Relaxed structures from a DFT study of Si(OEt)4 adsorbed on Ru(0001), with a quarter layer of O in hcp hollows (2×2)

They can include metastable forms and reference structures, such as a clean host or a free molecule. Learned potentials proposed many of the starting structures, and made any amorphous part.

A slab (C8H20O8Ru64Si), relaxed in r2SCAN+rVV10 with the first 32 atoms held:
101
Lattice="10.788 0 0 -5.394 9.3427 0 0 0 31" pbc="T T F"
Ru 0 1.557 5
Ru 2.697 1.557 5
Ru 5.394 1.557 5
Ru 8.091 1.557 5
Ru -1.349 3.893 5
Ru 1.349 3.893 5
Ru 4.045 3.893 5
Ru 6.743 3.893 5
Ru -2.697 6.229 5
Ru 0 6.229 5
Ru 2.697 6.229 5
Ru 5.394 6.229 5
Ru -4.045 8.564 5
Ru -1.349 8.564 5
Ru 1.349 8.564 5
Ru 4.045 8.564 5
Ru 1.349 0.779 7.126
Ru 4.045 0.779 7.126
Ru 6.743 0.779 7.126
Ru 9.44 0.779 7.126
Ru 0 3.114 7.126
Ru 2.697 3.114 7.126
Ru 5.394 3.114 7.126
Ru 8.091 3.114 7.126
Ru -1.349 5.45 7.126
Ru 1.349 5.45 7.126
Ru 4.045 5.45 7.126
Ru 6.743 5.45 7.126
Ru -2.697 7.786 7.126
Ru 0 7.786 7.126
Ru 2.697 7.786 7.126
Ru 5.394 7.786 7.126
Ru 0.014 1.549 9.232
Ru 5.397 1.552 9.211
Ru -2.693 6.232 9.219
Ru 2.704 6.225 9.211
Ru 2.698 1.527 9.274
Ru 8.091 1.528 9.26
Ru -1.323 3.908 9.263
Ru 1.323 3.907 9.262
Ru 4.076 3.903 9.272
Ru 6.714 3.909 9.266
Ru 0.004 6.198 9.263
Ru 5.4 6.212 9.283
Ru -4.025 8.576 9.291
Ru -1.375 8.578 9.255
Ru 1.379 8.575 9.263
Ru 4.029 8.571 9.277
Ru 4.004 0.732 11.331
Ru 9.341 0.742 11.336
Ru 2.699 3.121 11.271
Ru 8.089 3.115 11.261
Ru -0.014 3.219 11.34
Ru 4.121 5.394 11.348
Ru 0.004 7.784 11.255
Ru 5.396 7.788 11.337
Ru -2.669 7.863 11.348
Ru 1.453 0.732 11.43
Ru 6.822 0.729 11.356
Ru 5.399 3.205 11.361
Ru -1.267 5.405 11.363
Ru 1.267 5.409 11.353
Ru 6.676 5.398 11.354
Ru 2.684 7.871 11.352
O -0.062 1.591 12.466
O 5.418 1.567 12.514
O -2.701 6.226 12.505
O 2.692 6.221 12.496
H 2.315 3.057 13.468
H 4.917 5.831 13.663
O 5.489 7.798 13.754
O 1.865 0.391 13.857
H 8.803 0.397 13.964
H 3.784 1.078 14.008
H -1.426 2.839 14.162
C 5.119 6.562 14.449
C 2.835 1.231 14.525
C 2.431 2.683 14.503
H 7.671 2.501 14.572
H 3.064 7.111 14.74
Si -4.696 8.99 14.736
C 8.997 0.864 14.938
C 8.708 2.344 14.883
H 1.469 2.85 14.992
H 3.201 3.293 14.979
H 5.994 6.22 15.005
O 10.354 0.628 15.332
C 3.908 6.753 15.328
H 2.951 0.872 15.552
H 8.351 0.371 15.672
H 3.63 5.79 15.765
H 8.852 2.81 15.861
O -3.931 8.323 16
H 4.101 7.45 16.148
C -4.264 8.38 17.383
H 5.877 6.327 17.538
H 5.524 8.807 17.51
H -3.184 6.575 17.829
H -3.553 9.054 17.872
C 6.611 6.997 17.988
H 6.42 7.043 19.062

A slab (C8H20O8Ru64Si), relaxed in r2SCAN+rVV10 with the first 32 atoms held:
101
Lattice="10.788 0 0 -5.394 9.3427 0 0 0 31" pbc="T T F"
Ru 0 1.557 5
Ru 2.697 1.557 5
Ru 5.394 1.557 5
Ru 8.091 1.557 5
Ru -1.349 3.893 5
Ru 1.349 3.893 5
Ru 4.045 3.893 5
Ru 6.743 3.893 5
Ru -2.697 6.229 5
Ru 0 6.229 5
Ru 2.697 6.229 5
Ru 5.394 6.229 5
Ru -4.045 8.564 5
Ru -1.349 8.564 5
Ru 1.349 8.564 5
Ru 4.045 8.564 5
Ru 1.349 0.779 7.126
Ru 4.045 0.779 7.126
Ru 6.743 0.779 7.126
Ru 9.44 0.779 7.126
Ru 0 3.114 7.126
Ru 2.697 3.114 7.126
Ru 5.394 3.114 7.126
Ru 8.091 3.114 7.126
Ru -1.349 5.45 7.126
Ru 1.349 5.45 7.126
Ru 4.045 5.45 7.126
Ru 6.743 5.45 7.126
Ru -2.697 7.786 7.126
Ru 0 7.786 7.126
Ru 2.697 7.786 7.126
Ru 5.394 7.786 7.126
Ru 0.005 1.552 9.212
Ru 5.403 1.552 9.218
Ru -2.69 6.225 9.215
Ru 2.704 6.229 9.22
Ru 2.703 1.527 9.27
Ru 8.097 1.525 9.271
Ru -1.321 3.904 9.274
Ru 1.323 3.908 9.267
Ru 4.076 3.904 9.273
Ru 6.718 3.911 9.274
Ru 0.004 6.194 9.271
Ru 5.401 6.197 9.275
Ru -4.017 8.575 9.273
Ru -1.377 8.582 9.269
Ru 1.377 8.574 9.269
Ru 4.017 8.581 9.269
Ru 9.366 0.736 11.349
Ru 2.696 3.114 11.264
Ru 8.088 3.111 11.285
Ru -0.006 7.783 11.269
Ru 5.388 7.788 11.278
Ru 1.437 0.734 11.358
Ru 3.966 0.741 11.36
Ru 6.823 0.731 11.354
Ru 0.005 3.205 11.356
Ru 5.389 3.206 11.362
Ru -1.268 5.402 11.36
Ru 1.274 5.396 11.357
Ru 4.131 5.394 11.361
Ru 6.67 5.411 11.365
Ru -2.697 7.874 11.359
Ru 2.692 7.873 11.361
O 0.015 1.561 12.485
O 5.402 1.559 12.496
O -2.687 6.234 12.512
O 2.702 6.21 12.491
H 4.952 7.96 13.344
H 7.867 2.818 13.39
H 0.12 7.64 13.359
O 1.755 8.588 14.128
H -1.401 2.61 14.303
C 8.316 2.789 14.427
C 0.514 7.948 14.364
H 4.74 0.404 14.511
C 4.93 8.148 14.456
H -3.963 9.14 14.52
H -2.329 4.921 14.55
O 9.607 0.001 14.672
H -3.877 7.379 14.699
H 0.69 7.004 14.889
H 4.403 7.28 14.87
C -4.448 8.27 14.969
Si 8.055 0.14 15.137
O 7.71 1.725 15.131
C 8.017 4.097 15.112
H -1.471 8.277 15.075
C -0.517 8.809 15.051
H 6.938 4.258 15.169
H -2.363 4.091 16.125
H -4.443 8.386 16.055
H -0.212 9.025 16.076
O 2.366 8.918 16.631
H 9.976 1.063 17.276
C 8.027 0.309 17.829
H 7.532 1.284 17.769
C 9.511 0.48 18.075
H 4.612 8.851 18.122
H 2.171 9.085 18.641
H 9.678 1.001 19.02

A slab (C8H20O8Ru64Si), relaxed in r2SCAN+rVV10 with the first 32 atoms held:
101
Lattice="10.788 0 0 -5.394 9.3427 0 0 0 31" pbc="T T F"
Ru 0 1.557 5
Ru 2.697 1.557 5
Ru 5.394 1.557 5
Ru 8.091 1.557 5
Ru -1.349 3.893 5
Ru 1.349 3.893 5
Ru 4.045 3.893 5
Ru 6.743 3.893 5
Ru -2.697 6.229 5
Ru 0 6.229 5
Ru 2.697 6.229 5
Ru 5.394 6.229 5
Ru -4.045 8.564 5
Ru -1.349 8.564 5
Ru 1.349 8.564 5
Ru 4.045 8.564 5
Ru 1.349 0.779 7.126
Ru 4.045 0.779 7.126
Ru 6.743 0.779 7.126
Ru 9.44 0.779 7.126
Ru 0 3.114 7.126
Ru 2.697 3.114 7.126
Ru 5.394 3.114 7.126
Ru 8.091 3.114 7.126
Ru -1.349 5.45 7.126
Ru 1.349 5.45 7.126
Ru 4.045 5.45 7.126
Ru 6.743 5.45 7.126
Ru -2.697 7.786 7.126
Ru 0 7.786 7.126
Ru 2.697 7.786 7.126
Ru 5.394 7.786 7.126
Ru 0.015 1.55 9.231
Ru 5.393 1.552 9.219
Ru -2.691 6.229 9.212
Ru 2.704 6.225 9.21
Ru 2.696 1.535 9.294
Ru 8.091 1.529 9.262
Ru -1.323 3.907 9.26
Ru 1.337 3.903 9.281
Ru 4.061 3.898 9.287
Ru 6.715 3.909 9.267
Ru 0.007 6.197 9.262
Ru 5.399 6.196 9.271
Ru -4.019 8.579 9.273
Ru -1.374 8.581 9.255
Ru 1.376 8.577 9.262
Ru 4.021 8.581 9.26
Ru 3.99 0.713 11.348
Ru 9.342 0.741 11.338
Ru 2.699 3.113 11.348
Ru 8.091 3.116 11.262
Ru -0.015 3.219 11.336
Ru -2.678 7.844 11.331
Ru 0.004 7.783 11.253
Ru 5.388 7.779 11.269
Ru 2.692 7.879 11.348
Ru 1.438 0.709 11.43
Ru 6.823 0.73 11.36
Ru 5.403 3.2 11.358
Ru -1.264 5.406 11.355
Ru 1.27 5.42 11.352
Ru 4.133 5.413 11.35
Ru 6.667 5.403 11.36
O -0.061 1.597 12.466
O 5.396 1.55 12.497
O -2.692 6.201 12.515
O 2.702 6.248 12.498
H 5.171 8.13 13.438
O 2.727 2.951 13.789
O 1.897 0.464 13.873
H 5.355 3.909 13.939
H 0.124 3.886 13.952
H 3.118 4.959 14.049
H -3.187 7.79 14.026
H 8.948 2.335 14.129
H -2.271 4.007 14.536
C 5.535 8.216 14.481
C -3.784 8.549 14.533
C 3.305 4.037 14.595
Si 1.97 1.84 14.754
C -1.685 3.139 14.853
C -0.225 3.514 14.925
C 4.772 3.814 14.86
H 4.921 8.989 14.947
H 5.348 7.254 14.961
O 0.566 2.392 15.333
H 4.955 2.827 15.286
H 2.744 4.095 15.537
H 5.13 4.576 15.559
H -3.434 8.619 15.567
H -0.067 4.313 15.657
H 8.735 2.805 15.826
O 2.882 1.481 16.05
C 2.609 1.824 17.408
H 2.013 2.741 17.453
H 4.497 2.809 17.739
H 2.006 1.025 17.854
H 4.509 1.074 18.082
C 3.913 1.985 18.153
H 3.72 2.193 19.207

A slab (C8H20O8Ru64Si), relaxed in r2SCAN+rVV10 with the first 32 atoms held:
101
Lattice="10.788 0 0 -5.394 9.3427 0 0 0 31" pbc="T T F"
Ru 0 1.557 5
Ru 2.697 1.557 5
Ru 5.394 1.557 5
Ru 8.091 1.557 5
Ru -1.349 3.893 5
Ru 1.349 3.893 5
Ru 4.045 3.893 5
Ru 6.743 3.893 5
Ru -2.697 6.229 5
Ru 0 6.229 5
Ru 2.697 6.229 5
Ru 5.394 6.229 5
Ru -4.045 8.564 5
Ru -1.349 8.564 5
Ru 1.349 8.564 5
Ru 4.045 8.564 5
Ru 1.349 0.779 7.126
Ru 4.045 0.779 7.126
Ru 6.743 0.779 7.126
Ru 9.44 0.779 7.126
Ru 0 3.114 7.126
Ru 2.697 3.114 7.126
Ru 5.394 3.114 7.126
Ru 8.091 3.114 7.126
Ru -1.349 5.45 7.126
Ru 1.349 5.45 7.126
Ru 4.045 5.45 7.126
Ru 6.743 5.45 7.126
Ru -2.697 7.786 7.126
Ru 0 7.786 7.126
Ru 2.697 7.786 7.126
Ru 5.394 7.786 7.126
Ru 0.01 1.551 9.22
Ru 5.399 1.552 9.213
Ru -2.691 6.228 9.216
Ru 2.704 6.224 9.214
Ru 2.702 1.523 9.272
Ru 8.094 1.527 9.271
Ru -1.321 3.905 9.27
Ru 1.322 3.91 9.268
Ru 4.076 3.906 9.273
Ru 6.715 3.909 9.27
Ru 0.006 6.198 9.273
Ru 5.399 6.196 9.275
Ru -4.018 8.577 9.27
Ru -1.374 8.581 9.269
Ru 1.376 8.574 9.275
Ru 4.017 8.579 9.268
Ru 3.975 0.735 11.346
Ru 2.695 3.112 11.28
Ru 8.088 3.115 11.264
Ru -0.002 7.785 11.291
Ru 5.392 7.786 11.273
Ru -2.698 7.868 11.346
Ru 1.433 0.724 11.368
Ru 6.827 0.736 11.361
Ru 9.353 0.74 11.356
Ru -0.011 3.207 11.352
Ru 5.399 3.202 11.361
Ru -1.267 5.392 11.357
Ru 1.277 5.406 11.356
Ru 4.129 5.405 11.363
Ru 6.667 5.401 11.363
Ru 2.701 7.869 11.356
O -0.014 1.563 12.485
O 5.398 1.554 12.499
O -2.686 6.224 12.495
O 2.701 6.222 12.514
H 2.415 2.695 13.227
H -0.645 7.857 13.345
H 5.491 8.11 13.379
H 1.05 7.595 13.946
C 0.001 7.671 14.237
O -3.746 9.156 14.19
C 2.689 2.949 14.298
H 3.456 3.725 14.267
C 5.897 8.341 14.397
H 1.065 4.325 14.466
H 6.976 6.496 14.601
H -0.327 6.713 14.645
H 5.399 0.427 14.74
O 3.267 1.804 14.867
H 0.641 2.668 14.92
H 5.115 8.929 14.888
C 1.425 3.426 14.973
H 5.286 6.431 15.133
C 6.188 7.047 15.115
C -0.204 8.807 15.216
Si 2.612 0.402 15.37
O -1.528 8.793 15.746
H 1.622 3.663 16.02
H 6.497 7.24 16.144
H 0.477 8.684 16.064
O 1.667 0.516 16.685
H 3.682 1.992 17.785
C 2.136 0.505 18.034
H -2.567 9.009 18.169
H 2.116 2.646 18.289
C 2.806 1.81 18.41
H 1.26 0.328 18.66
H 3.13 1.779 19.452

The free adsorbate (C8H20O4Si), relaxed in r2SCAN+rVV10:
33
C8H20O4Si
Si 0.438 -0.218 -0.551
C -1.89 2.376 -0.765
C -2.003 0.93 -0.334
O -0.795 0.467 0.272
H -1.133 2.488 -1.542
H -1.615 3.006 0.082
H -2.846 2.726 -1.161
H -2.259 0.293 -1.189
H -2.793 0.812 0.412
C -1.968 -2.693 -0.582
C -0.501 -2.71 -0.959
O -0.067 -1.454 -1.475
H -2.281 -3.683 -0.244
H -2.157 -1.981 0.224
H -2.58 -2.413 -1.44
H 0.115 -2.989 -0.097
H -0.32 -3.446 -1.745
C 1.912 2.779 -0.417
C 2.266 1.611 -1.315
O 1.137 0.794 -1.609
H 1.148 3.405 -0.878
H 1.531 2.43 0.545
H 2.796 3.393 -0.232
H 2.646 1.968 -2.275
H 3.047 0.999 -0.851
C 0.638 -1.683 2.621
C 1.39 -0.532 1.989
O 1.501 -0.7 0.578
H 1.126 -2.631 2.392
H 0.604 -1.565 3.706
H -0.388 -1.717 2.249
H 0.89 0.415 2.214
H 2.41 -0.48 2.378

A slab (C8H20O8Ru64Si), relaxed in rev-vdW-DF2 with the first 32 atoms held:
101
Lattice="10.8452 0 0 -5.4226 9.3922 0 0 0 31.1643" pbc="T T F"
Ru 0 1.565 5.027
Ru 2.711 1.565 5.027
Ru 5.423 1.565 5.027
Ru 8.134 1.565 5.027
Ru -1.356 3.914 5.027
Ru 1.356 3.914 5.027
Ru 4.066 3.914 5.027
Ru 6.779 3.914 5.027
Ru -2.711 6.262 5.027
Ru 0 6.262 5.027
Ru 2.711 6.262 5.027
Ru 5.423 6.262 5.027
Ru -4.066 8.609 5.027
Ru -1.356 8.609 5.027
Ru 1.356 8.609 5.027
Ru 4.066 8.609 5.027
Ru 1.356 0.783 7.164
Ru 4.066 0.783 7.164
Ru 6.779 0.783 7.164
Ru 9.49 0.783 7.164
Ru 0 3.131 7.164
Ru 2.711 3.131 7.164
Ru 5.423 3.131 7.164
Ru 8.134 3.131 7.164
Ru -1.356 5.479 7.164
Ru 1.356 5.479 7.164
Ru 4.066 5.479 7.164
Ru 6.779 5.479 7.164
Ru -2.711 7.827 7.164
Ru 0 7.827 7.164
Ru 2.711 7.827 7.164
Ru 5.423 7.827 7.164
Ru 2.711 1.538 9.322
Ru 8.134 1.539 9.308
Ru 0.013 1.558 9.281
Ru 5.426 1.562 9.261
Ru -1.333 3.928 9.31
Ru 1.331 3.928 9.31
Ru 4.095 3.923 9.318
Ru 6.751 3.929 9.312
Ru 0.003 6.234 9.311
Ru 5.427 6.248 9.331
Ru -2.708 6.264 9.268
Ru 2.717 6.259 9.262
Ru -4.049 8.621 9.34
Ru -1.381 8.622 9.304
Ru 1.384 8.62 9.311
Ru 4.052 8.617 9.327
Ru 2.712 3.138 11.332
Ru 8.132 3.132 11.321
Ru 0.003 7.826 11.319
Ru 4.022 0.74 11.393
Ru 6.855 0.736 11.416
Ru 9.394 0.748 11.399
Ru -0.014 3.234 11.402
Ru 5.425 3.219 11.42
Ru -1.277 5.436 11.422
Ru 1.276 5.44 11.414
Ru 4.14 5.424 11.407
Ru 6.713 5.428 11.411
Ru 5.424 7.829 11.402
Ru -2.686 7.905 11.41
Ru 2.697 7.912 11.413
Ru 1.457 0.739 11.481
O -0.057 1.599 12.534
O 5.442 1.575 12.58
O -2.715 6.26 12.57
O 2.706 6.258 12.562
H 2.339 3.066 13.615
H 5.003 5.829 13.733
O 5.524 7.816 13.866
O 1.874 0.381 13.988
H 8.867 0.398 14.066
H 3.801 1.079 14.13
H -1.441 2.843 14.353
C 5.184 6.554 14.541
C 2.848 1.223 14.662
C 2.437 2.679 14.655
H 7.703 2.484 14.757
H 3.097 7.021 14.843
Si -4.716 9.01 14.867
C 9.044 0.833 15.068
C 8.749 2.317 15.063
H 1.464 2.838 15.143
H 6.075 6.22 15.096
H 3.206 3.288 15.155
C 3.964 6.686 15.427
O 10.403 0.592 15.477
H 2.978 0.851 15.691
H 8.384 0.305 15.778
H 3.724 5.698 15.852
H 8.894 2.752 16.064
O -3.943 8.332 16.137
H 4.13 7.38 16.266
C -4.279 8.393 17.526
H 6.056 6.293 17.718
H 5.532 8.758 17.65
H -3.07 6.666 18.005
H -3.611 9.13 18.006
C 6.748 7.026 18.157
H 6.553 7.08 19.239

A slab (C8H20O8Ru64Si), relaxed in vdW-DF2 with the first 32 atoms held:
101
Lattice="11.1785 0 0 -5.5893 9.6809 0 0 0 32.1222" pbc="T T F"
Ru 0 1.613 5.181
Ru 2.795 1.613 5.181
Ru 5.589 1.613 5.181
Ru 8.384 1.613 5.181
Ru -1.398 4.034 5.181
Ru 1.398 4.034 5.181
Ru 4.191 4.034 5.181
Ru 6.987 4.034 5.181
Ru -2.795 6.455 5.181
Ru 0 6.455 5.181
Ru 2.795 6.455 5.181
Ru 5.589 6.455 5.181
Ru -4.191 8.874 5.181
Ru -1.398 8.874 5.181
Ru 1.398 8.874 5.181
Ru 4.191 8.874 5.181
Ru 1.398 0.807 7.384
Ru 4.191 0.807 7.384
Ru 6.987 0.807 7.384
Ru 9.782 0.807 7.384
Ru 0 3.227 7.384
Ru 2.795 3.227 7.384
Ru 5.589 3.227 7.384
Ru 8.384 3.227 7.384
Ru -1.398 5.647 7.384
Ru 1.398 5.647 7.384
Ru 4.191 5.647 7.384
Ru 6.987 5.647 7.384
Ru -2.795 8.068 7.384
Ru 0 8.068 7.384
Ru 2.795 8.068 7.384
Ru 5.589 8.068 7.384
Ru 5.593 1.61 9.539
Ru -2.791 6.455 9.544
Ru 2.8 6.452 9.54
Ru 0.01 1.607 9.551
Ru 2.794 1.58 9.61
Ru 8.384 1.58 9.603
Ru -1.369 4.05 9.602
Ru 4.224 4.046 9.606
Ru 1.367 4.051 9.6
Ru 6.954 4.052 9.601
Ru 0.003 6.421 9.604
Ru 5.594 6.434 9.621
Ru -4.168 8.886 9.625
Ru -1.429 8.889 9.598
Ru 1.43 8.888 9.605
Ru 4.171 8.885 9.617
Ru 2.793 3.232 11.667
Ru 8.38 3.229 11.663
Ru 0.002 8.067 11.663
Ru 5.592 8.073 11.727
Ru 1.51 0.754 11.806
Ru 4.122 0.757 11.756
Ru 7.078 0.752 11.778
Ru 9.678 0.764 11.762
Ru -0.008 3.338 11.764
Ru 5.589 3.329 11.778
Ru -1.302 5.593 11.779
Ru 1.304 5.598 11.773
Ru 4.281 5.583 11.765
Ru 6.904 5.588 11.769
Ru -2.776 8.167 11.772
Ru 2.783 8.17 11.772
O -0.026 1.628 12.882
O 5.598 1.616 12.921
O -2.796 6.449 12.905
O 2.795 6.449 12.902
H 5.153 6.098 14.284
H 2.313 3.016 14.394
O 5.727 8.06 14.551
O 1.94 0.307 14.7
H 9.394 0.496 14.682
H 3.858 1.054 14.716
H -1.027 2.87 15.053
C 5.283 6.766 15.133
C 2.962 1.161 15.329
H 8.404 2.706 15.302
H 3.19 7.306 15.291
C 2.518 2.622 15.396
Si -4.8 9.203 15.587
C 9.516 0.899 15.691
C 9.388 2.42 15.689
H 6.096 6.377 15.749
H 3.317 3.225 15.839
C 3.979 6.89 15.918
H 1.612 2.739 15.996
O 10.817 0.504 16.229
H 3.662 5.892 16.239
H 8.754 0.444 16.331
H 3.181 0.768 16.325
H 9.49 2.818 16.702
H 4.095 7.512 16.809
O -4.038 8.486 16.858
H 6.234 6.32 18.266
C -4.444 8.435 18.256
H 5.701 8.778 18.354
H -3.251 6.671 18.649
C 6.9 7.012 18.786
H -3.804 9.128 18.808
H 6.662 6.982 19.853
